Relaxed structures from a DFT study of an ordered monolayer of the phosphonic acid C11H25O3P (R-PO(OH)2 → RPO3H* + H*, R = undecyl, H* on a surface anion) on bare monoclinic HfO2(-111)

They can include metastable forms, forms that only their symmetry keeps from distorting, and reference structures, such as a clean host or a free molecule. Many lattices were held, and may come from another functional. Learned potentials proposed many of the starting structures, and made any amorphous part.

A slab (22 C, 50 H, 12 Hf, 30 O and 2 P atoms), relaxed in rev-vdW-DF2 with the first 12 atoms held:
116
Lattice="6.2653 3.6776 0 -5.6051 3.6776 0 0 0 42" pbc="T T F"
O -3.946 3.174 1
O 4.985 4.093 1.448
O -1.22 4.177 1.553
Hf -2.428 2.306 1.904
O 2.559 4.306 1.949
O 1.771 1.988 2.135
Hf 3.791 2.556 2.16
Hf 0.645 3.773 2.445
Hf -5.026 3.994 2.425
O 0.221 5.776 2.943
O -0.571 2.208 3.154
O -3.358 3.061 3.492
O 3.73 2.89 4.132
O 1.031 3.853 4.507
O 0.228 0.257 4.74
Hf -0.125 5.708 5.067
O -1.388 4.095 5.239
Hf -0.285 2.25 5.267
O -2.226 1.671 5.529
Hf -3.335 3.481 5.486
Hf 2.786 3.776 5.762
O 1.779 1.818 6.007
O 1.636 5.597 6.302
O 4.485 2.898 6.64
O -0.282 2.591 7.307
O -3.017 3.595 7.673
O 2.401 3.632 7.873
Hf 1.414 1.698 8.104
O -5.405 3.773 8.485
Hf 1.951 5.63 8.486
O -0.027 5.036 8.612
Hf 4.49 3.263 8.687
Hf -1.251 3.431 8.937
O -2.295 1.552 9.087
O -2.482 5.341 9.426
O 0.488 2.55 9.76
H -2.498 5.354 10.407
H 0.484 1.893 10.52
O 1.75 5.832 10.635
O 4.947 3.032 10.781
O -1.638 3.601 11.039
P 0.718 6.689 11.464
O 0.64 0.757 11.648
H 2.985 5.374 11.619
P -1.724 2.972 12.421
O 3.676 5.331 12.367
H 0.105 1.776 12.503
O -0.344 2.582 13.035
H -3.442 4.377 13.049
H 0.222 4.942 13.057
C 0.609 5.97 13.132
H -1.879 5.091 13.398
C -2.463 4.165 13.513
H 1.647 5.869 13.489
H 4.361 3.261 13.752
H -0.472 0.538 13.998
C 5.411 3.189 14.087
C -2.634 3.826 14.993
H -3.16 2.861 15.121
H 1.165 1.309 15.199
H 2.64 2.245 15.337
H -1.649 3.707 15.479
C 2.178 1.286 15.639
C -0.154 6.528 15.584
H -0.615 5.547 15.795
H 0.896 6.453 15.925
H 3.687 4.033 15.981
H -1.073 1.254 16.056
C 4.731 3.97 16.35
C 2.069 1.262 17.158
H 0.296 2.492 17.219
H 1.804 3.399 17.251
H -4.043 4.016 17.496
H -2.524 4.911 17.606
C 1.313 2.493 17.656
C 4.705 3.899 17.879
H -1.819 2.355 18.07
H 2.936 5.13 18.051
H 4.221 2.964 18.217
H 5.738 3.866 18.274
C 3.967 5.112 18.457
H 0.943 4.765 19.147
C 1.208 2.62 19.172
H -0.565 3.855 19.154
H 0.709 1.726 19.589
H 2.223 2.631 19.612
C 0.451 3.879 19.593
H -4.138 2.759 20.03
H -2.629 3.665 20.024
C 3.9 5.197 19.983
H -1.342 1.523 20.402
H 3.412 4.292 20.39
C -3.116 2.769 20.455
H -1.432 5.303 21.05
H 0.076 6.215 21.037
C 0.343 4.069 21.104
H 1.359 4.1 21.544
C -0.418 5.336 21.493
H -0.15 3.187 21.554
H 0.629 0.499 21.94
H 2.138 1.403 21.937
C -3.209 2.935 21.974
H -2.192 2.956 22.409
C -3.964 4.202 22.386
H 2.562 5.728 22.417
H 3.288 3.12 22.986
H 4.812 4.032 22.976
C -0.532 5.542 23.004
C 4.316 3.137 23.384
H 0.483 5.567 23.441
H -1.028 4.663 23.452
C -4.076 4.393 23.897
H 0.978 1.637 24.146
H -4.605 3.551 24.371
H -3.082 4.463 24.366
H 4.248 3.26 24.476

A slab (22 C, 50 H, 12 Hf, 30 O and 2 P atoms), relaxed in rev-vdW-DF2 with the first 12 atoms held:
116
Lattice="6.2653 3.6776 0 -5.6051 3.6776 0 0 0 42" pbc="T T F"
O -3.946 3.174 1
O 4.985 4.093 1.448
O -1.22 4.177 1.553
Hf -2.428 2.306 1.904
O 2.559 4.306 1.949
O 1.771 1.988 2.135
Hf 3.791 2.556 2.16
Hf 0.645 3.773 2.445
Hf -5.026 3.994 2.425
O 0.221 5.776 2.943
O -0.571 2.208 3.154
O -3.358 3.061 3.492
O 3.732 2.897 4.13
O 1.031 3.853 4.505
O 0.228 0.259 4.74
Hf -0.124 5.708 5.065
O -1.389 4.096 5.231
Hf -0.283 2.252 5.269
O -2.222 1.673 5.539
Hf -3.335 3.482 5.486
Hf 2.784 3.779 5.76
O 1.783 1.819 6.003
O 1.635 5.597 6.296
O 4.479 2.892 6.638
O -0.265 2.617 7.307
O -3.005 3.603 7.677
O 2.409 3.634 7.874
Hf 1.426 1.701 8.1
O -5.411 3.784 8.433
Hf 1.96 5.636 8.486
O -0.037 5.053 8.634
Hf 4.499 3.263 8.676
Hf -1.242 3.427 8.947
O -2.275 1.551 9.07
O -2.472 5.342 9.456
O 0.506 2.548 9.754
H -2.551 5.34 10.434
H 0.541 1.913 10.528
O 1.728 5.879 10.549
O 4.975 3.203 10.857
O -1.596 3.538 11.057
P 0.811 6.725 11.455
O 0.775 0.772 11.665
H 4.19 4.502 11.735
P -1.591 2.88 12.427
O 3.904 5.183 12.427
H 0.318 1.844 12.527
O -0.147 2.66 13.006
H 0.315 4.922 12.971
H -3.403 4.153 13.12
C 0.718 5.938 13.092
H -1.868 4.939 13.412
H 1.765 5.797 13.409
C -2.405 3.984 13.553
H 4.477 3.153 13.815
H -0.378 0.478 14.024
C -0.063 6.79 14.104
C -2.495 3.66 15.043
H -3.007 2.695 15.208
H 1.319 1.159 15.282
H 2.804 2.082 15.391
H -1.486 3.558 15.481
C 0.022 6.421 15.593
C -3.264 4.805 15.704
H -0.42 5.428 15.791
H 1.08 6.356 15.911
H 3.854 3.893 16.037
H -0.917 1.132 16.108
C 4.903 3.837 16.392
C -3.35 4.786 17.224
H 0.488 2.344 17.285
H 1.997 3.247 17.318
H -3.852 3.864 17.572
C 1.504 2.343 17.723
H -2.331 4.76 17.658
C 4.894 3.748 17.921
H -1.617 2.203 18.138
H 3.134 4.988 18.108
H 4.41 2.811 18.254
H 5.93 3.709 18.306
C 4.164 4.959 18.515
C 1.395 2.471 19.238
H -0.365 3.724 19.2
H 1.152 4.619 19.218
H 0.889 1.581 19.655
H 2.409 2.475 19.683
C 0.646 3.736 19.653
C 4.093 5.032 20.042
H -3.93 2.614 20.086
H -2.411 3.503 20.104
H 3.594 4.129 20.44
H -1.15 1.343 20.465
C -2.911 2.608 20.521
H -1.241 5.173 21.098
H 0.276 6.069 21.11
C 0.521 3.919 21.164
H 0.013 3.039 21.602
H 1.531 3.936 21.616
C -0.232 5.191 21.553
C -3.018 2.759 22.04
H -4.77 4.023 22.006
H -3.249 4.908 22.018
H -2.005 2.762 22.485
C -3.76 4.032 22.457
H 2.736 5.555 22.469
H 3.472 2.981 23.042
H 5.005 3.878 23.057
C -0.359 5.385 23.064
C 4.497 2.983 23.45
H -0.868 4.506 23.499
H 0.651 5.395 23.512
C -3.878 4.213 23.97
H 1.187 1.463 24.223
H -4.422 3.374 24.433
H -2.886 4.265 24.445
H 4.419 3.095 24.543

A slab (22 C, 50 H, 12 Hf, 30 O and 2 P atoms), relaxed in rev-vdW-DF2 with the first 12 atoms held:
116
Lattice="6.2653 3.6776 0 -5.6051 3.6776 0 0 0 42" pbc="T T F"
O -3.946 3.174 1
O 4.985 4.093 1.448
O -1.22 4.177 1.553
Hf -2.428 2.306 1.904
O 2.559 4.306 1.949
O 1.771 1.988 2.136
Hf 3.791 2.556 2.16
Hf 0.645 3.773 2.445
Hf -5.026 3.994 2.425
O 0.221 5.776 2.943
O -0.571 2.208 3.154
O -3.358 3.061 3.492
O 3.722 2.893 4.129
O 1.032 3.83 4.504
O 0.241 0.276 4.737
Hf -0.124 5.703 5.052
O -1.391 4.098 5.249
Hf -0.279 2.254 5.276
O -2.218 1.67 5.516
Hf -3.343 3.468 5.488
Hf 2.786 3.794 5.764
O 1.798 1.812 6.074
O 1.613 5.591 6.265
O 4.503 2.911 6.617
O -0.274 2.653 7.323
O -3.009 3.401 7.667
O 2.503 3.778 7.896
Hf 1.415 1.683 8.142
O -5.399 3.788 8.484
Hf 1.971 5.676 8.544
Hf 4.492 3.175 8.65
O 0.044 5.093 8.617
Hf -1.233 3.579 8.897
O -2.401 5.319 9.049
O -2.141 1.561 9.379
O 0.469 2.603 9.755
H -2.094 1.435 10.361
H 0.91 2.558 10.631
O 1.932 5.934 10.6
O 4.644 2.906 10.874
O -1.533 4.048 11.039
P -1.718 5.484 11.637
O 2.352 2.193 11.701
H -2.023 2.845 11.913
H 2.12 3.18 12.121
P 2.205 5.701 12.102
O -2.466 2.008 12.3
H -4.242 4.314 12.547
O 1.679 4.375 12.614
H 0.484 7.186 12.713
C -4.722 3.433 13.004
C -1.271 5.273 13.377
H -0.2 5.046 13.465
H -1.802 4.345 13.667
H 2.81 2.968 14.022
H 4.399 3.677 13.977
C 3.863 2.752 14.248
C -4.553 3.479 14.534
H -0.517 1.286 14.703
H 1.1 1.966 14.683
H -3.486 3.368 14.806
H 1.192 6.302 15.001
C 0.505 1.129 15.095
C 3.945 2.536 15.756
H 2.27 3.847 16.021
H -2.194 5.285 16.035
H 3.824 4.657 16.084
H -0.617 6.084 16.097
C 3.296 3.745 16.423
C 0.464 1.236 16.626
H -1.233 2.584 16.671
H 0.324 3.403 16.709
H -0.073 0.364 17.045
H 1.49 1.183 17.039
C -0.218 2.526 17.111
C 3.227 3.753 17.943
H -3.249 2.22 18.011
H 1.488 5.026 17.976
H 2.704 2.849 18.305
H 4.245 3.71 18.376
C 2.501 5.009 18.422
C -0.329 2.651 18.636
H -2.088 3.921 18.66
H -0.566 4.807 18.686
H -0.843 1.758 19.04
H 0.683 2.64 19.082
C -1.071 3.912 19.098
H -4.123 3.621 19.89
C 2.382 5.153 19.934
H 0.625 6.406 19.876
C 1.633 6.422 20.333
H 1.87 4.267 20.354
H 3.391 5.157 20.387
H 2.665 1.627 20.65
C -1.176 4.046 20.621
H 4.183 2.52 20.672
H -1.676 3.151 21.036
H -0.159 4.047 21.059
C -1.922 5.301 21.083
H 0.615 1.413 21.741
H 5.359 4.209 21.729
C 1.499 6.624 21.841
C 0.093 0.554 22.2
H -3.761 2.957 22.302
H 0.979 5.755 22.286
C -2.021 5.432 22.606
H 1.812 3.033 22.676
H 3.346 3.924 22.714
H -2.52 4.536 23.016
H -1.003 5.428 23.037
C 2.842 3.01 23.066
C -0.053 0.781 23.704
H -0.598 1.714 23.921
H 0.931 0.848 24.194
H 2.783 3.065 24.165
H 5.66 3.632 24.179

A slab (11 C, 25 H, 12 Hf, 27 O and 1 P atoms), relaxed in rev-vdW-DF2 with the first 12 atoms held:
76
Lattice="6.2653 3.6776 0 -5.6051 3.6776 0 0 0 42" pbc="T T F"
O -3.946 3.174 1
O 4.985 4.093 1.448
O -1.22 4.177 1.553
Hf -2.428 2.306 1.904
O 2.559 4.306 1.949
O 1.771 1.988 2.136
Hf 3.791 2.556 2.16
Hf 0.645 3.773 2.445
Hf -5.026 3.994 2.425
O 0.221 5.776 2.943
O -0.571 2.208 3.154
O -3.358 3.061 3.492
O 3.721 2.887 4.123
O 1.03 3.83 4.505
O 0.245 0.279 4.737
Hf -0.122 5.709 5.052
Hf -0.277 2.253 5.298
O -1.379 4.099 5.264
O -2.219 1.677 5.51
Hf -3.333 3.477 5.484
Hf 2.786 3.793 5.744
O 1.807 1.813 6.074
O 1.629 5.598 6.257
O 4.495 2.942 6.587
O -0.282 2.595 7.36
O -2.997 3.436 7.685
O 2.486 3.748 7.887
Hf 1.464 1.649 8.155
O -0.02 5.089 8.414
O -5.406 3.776 8.452
Hf 1.923 5.671 8.489
Hf 4.449 3.189 8.63
Hf -1.194 3.576 8.945
O -2.399 5.32 9.208
O -2.303 1.647 9.452
O 0.476 2.48 9.769
H 3.972 5.101 10.41
H 0.776 2.802 10.636
O 1.518 5.49 10.561
O 4.952 3.131 10.704
O -0.715 4.266 11.007
P 0.098 5.562 11.236
H 3.123 1.947 12.629
C 0.357 5.764 13.01
H 0.48 6.847 13.188
H 1.323 5.285 13.251
H 0.603 1.747 13.545
C 3.443 2.069 13.68
H -0.804 4.081 13.679
H 3.448 3.157 13.887
C -0.759 5.166 13.873
H -3.149 3.958 14.374
H -1.769 1.415 14.577
C 1.019 1.878 14.565
C -3.15 5.04 14.611
H 1.01 2.966 14.762
H -0.47 5.284 14.933
H -5.408 3.751 15.427
C 0.133 1.166 15.589
C -1.335 1.589 15.582
H 2.168 4.725 15.704
H -2.779 5.118 15.653
H -1.411 2.678 15.761
H 4.188 3.433 16.459
H 0.55 1.339 16.601
C 4.111 4.523 16.637
C 2.636 4.919 16.689
H -0.126 4.26 16.887
H 2.551 6.01 16.857
H 1.977 3.086 17.626
H 4.566 4.699 17.632
C 1.862 4.175 17.78
C 0.377 4.535 17.828
H 0.234 5.618 17.976
H -0.142 4.012 18.647
H 2.328 4.393 18.759

A slab (11 C, 25 H, 12 Hf, 27 O and 1 P atoms), relaxed in rev-vdW-DF2 with the first 12 atoms held:
76
Lattice="6.2653 3.6776 0 -5.6051 3.6776 0 0 0 42" pbc="T T F"
O -3.946 3.174 1
O 4.985 4.093 1.448
O -1.22 4.177 1.553
Hf -2.428 2.306 1.904
O 2.559 4.306 1.949
O 1.771 1.988 2.136
Hf 3.791 2.556 2.16
Hf 0.645 3.773 2.445
Hf -5.026 3.994 2.425
O 0.221 5.776 2.943
O -0.571 2.208 3.154
O -3.358 3.061 3.492
O 3.72 2.887 4.122
O 1.029 3.829 4.504
O 0.245 0.28 4.738
Hf -0.12 5.709 5.049
Hf -0.278 2.254 5.302
O -1.379 4.1 5.262
O -2.219 1.678 5.512
Hf -3.332 3.48 5.485
Hf 2.787 3.791 5.741
O 1.802 1.815 6.077
O 1.63 5.597 6.253
O 4.496 2.942 6.582
O -0.288 2.596 7.367
O -2.992 3.441 7.684
O 2.484 3.741 7.883
Hf 1.462 1.653 8.161
O -5.403 3.776 8.446
O -0.026 5.086 8.41
Hf 1.925 5.668 8.474
Hf 4.45 3.186 8.626
Hf -1.197 3.579 8.955
O -2.401 5.318 9.221
O -2.3 1.648 9.443
O 0.469 2.488 9.781
H 3.966 5.097 10.399
O 1.529 5.442 10.524
H 0.783 2.842 10.632
O 4.98 3.135 10.676
O -0.703 4.287 11.075
P 0.128 5.577 11.235
H -4.746 4.016 11.994
H -3.675 2.982 12.933
C -4.679 3.444 12.937
C 0.516 6.005 12.942
H 1.955 2.281 13.052
H -0.426 6.353 13.401
H 0.849 5.114 13.498
H -0.168 1.276 14.024
C 0.811 0.763 14.089
C 1.934 1.803 14.052
H 3.057 4.33 14.113
H -2.695 4.967 14.155
H 0.845 3.42 14.985
H -2.171 2.737 15.137
C 1.803 2.883 15.125
H -4.783 3.915 15.062
C 2.959 3.883 15.123
H 3.908 3.342 15.307
H 1.876 5.554 15.977
C -2.266 2.293 16.148
H 1.735 2.407 16.123
H -1.115 4.804 16.101
C 2.817 5 16.159
H -1.331 1.724 16.316
H -3.307 3.973 17.035
C -1.182 4.384 17.123
C -2.363 3.413 17.183
H 2.717 4.555 17.168
H -0.244 3.821 17.28
H 3.407 2.427 18.003
H -0.422 6.215 18.048
C -1.273 5.52 18.14
H -2.426 2.973 18.197
H -1.278 5.131 19.171

A slab (11 C, 25 H, 12 Hf, 27 O and 1 P atoms), relaxed in rev-vdW-DF2 with the first 12 atoms held:
76
Lattice="6.2653 3.6776 0 -5.6051 3.6776 0 0 0 42" pbc="T T F"
O -3.946 3.174 1
O 4.985 4.093 1.448
O -1.22 4.177 1.553
Hf -2.428 2.306 1.904
O 2.559 4.306 1.949
O 1.771 1.988 2.136
Hf 3.791 2.556 2.16
Hf 0.645 3.773 2.445
Hf -5.026 3.994 2.425
O 0.221 5.776 2.943
O -0.571 2.208 3.154
O -3.358 3.061 3.492
O 3.728 2.89 4.135
O 1.035 3.856 4.505
O 0.224 0.25 4.744
Hf -0.126 5.7 5.056
O -1.39 4.092 5.227
Hf -0.284 2.249 5.272
O -2.225 1.668 5.53
Hf -3.334 3.486 5.483
Hf 2.789 3.758 5.777
O 1.772 1.814 6.001
O 1.633 5.584 6.301
O 4.48 2.871 6.645
O -0.221 2.652 7.309
O -3.042 3.676 7.662
O 2.369 3.566 7.912
Hf 1.411 1.694 8.143
Hf 1.934 5.621 8.439
O -2.228 1.561 8.584
O -5.409 3.76 8.615
Hf 4.475 3.241 8.689
O -0.05 5.057 8.716
Hf -1.282 3.392 8.929
O -2.473 5.238 9.544
O 0.498 2.561 9.827
H 3.033 1.861 10.472
O 2.132 5.437 10.507
H 0.242 2.064 10.626
O 4.12 3.816 10.774
O -1.841 2.748 10.896
P 3.512 5.195 11.186
H -1.628 3.945 12.907
C 3.25 5.118 12.97
H -4.056 3.351 13.108
H 2.407 4.416 13.109
H 4.143 4.635 13.402
C -3.292 2.781 13.671
C -2.039 3.637 13.883
H -0.714 6.113 13.928
H 2.515 1.807 14.316
H -1.259 3.011 14.359
H -3.745 2.563 14.657
C -2.279 4.869 14.755
C -1.026 5.731 14.921
H -0.367 0.825 15.011
H -0.19 5.097 15.275
H 3.518 3.827 15.567
H -2.646 4.553 15.751
C 4.388 3.222 15.889
C -0.651 0.448 16.014
H 0.654 2.892 16.06
H 0.872 7.206 16.364
H -1.728 2.229 16.612
H 4.121 2.828 16.889
C -0.86 1.633 16.958
C 0.364 2.542 17.071
H 1.674 5.019 17.07
H 1.225 1.953 17.442
H -0.718 4.332 17.608
H -1.134 1.257 17.963
C 0.147 3.752 17.98
C 1.375 4.657 18.069
H 2.238 4.116 18.491
H 1.189 5.539 18.703
H -0.133 3.403 18.991
